Relaxed crystal structures

NiPtAl2 (P4/mmm), relaxed in r2SCAN:
{"group": "P4/mmm", "cell": {"a": 4.067, "c": 3.193}, "sites": [["Ni", "1a", 0, 0, 0], ["Pt", "1c", 0.5, 0.5, 0], ["Al", "2e", 0, 0.5, 0.5]]}

RhPtAl2 (Fm-3m), relaxed in r2SCAN:
{"group": "Fm-3m", "cell": {"a": 6.045}, "sites": [["Pt", "4a", 0, 0, 0], ["Rh", "4b", 0.5, 0.5, 0.5], ["Al", "8c", 0.25, 0.25, 0.25]]}

RhPtAl2 (P4/mmm), relaxed in r2SCAN:
{"group": "P4/mmm", "cell": {"a": 4.051, "c": 3.363}, "sites": [["Rh", "1a", 0, 0, 0], ["Pt", "1c", 0.5, 0.5, 0], ["Al", "2e", 0, 0.5, 0.5]]}

RhPtAl2 (P21), relaxed in r2SCAN:
{"group": "P2_1", "cell": {"a": 4.825, "b": 4.838, "c": 4.844, "beta": 89.83}, "sites": [["Pt", "2a", 0.1471, 0.147, 0.8996], ["Rh", "2a", 0.3495, 0.8522, 0.3937], ["Al", "2a", 0.8371, 0.8459, 0.5892], ["Al", "2a", 0.6515, 0.1589, 0.1002]]}

RhPtAl2 (P4/mmm), relaxed in r2SCAN:
{"group": "P4/mmm", "cell": {"a": 3.095, "c": 5.77}, "sites": [["Rh", "1a", 0, 0, 0], ["Pt", "1b", 0, 0, 0.5], ["Al", "2h", 0.5, 0.5, 0.2438]]}

IrPtAl2 (P4/mmm), relaxed in r2SCAN:
{"group": "P4/mmm", "cell": {"a": 4.031, "c": 3.422}, "sites": [["Ir", "1a", 0, 0, 0], ["Pt", "1c", 0.5, 0.5, 0], ["Al", "2e", 0, 0.5, 0.5]]}

IrPtAl2 (Fm-3m), relaxed in r2SCAN:
{"group": "Fm-3m", "cell": {"a": 6.066}, "sites": [["Pt", "4a", 0, 0, 0], ["Ir", "4b", 0.5, 0.5, 0.5], ["Al", "8c", 0.25, 0.25, 0.25]]}

RhPdAl2 (P4/mmm), relaxed in r2SCAN:
{"group": "P4/mmm", "cell": {"a": 4.316, "c": 2.947}, "sites": [["Rh", "1a", 0, 0, 0], ["Pd", "1c", 0.5, 0.5, 0], ["Al", "2e", 0, 0.5, 0.5]]}
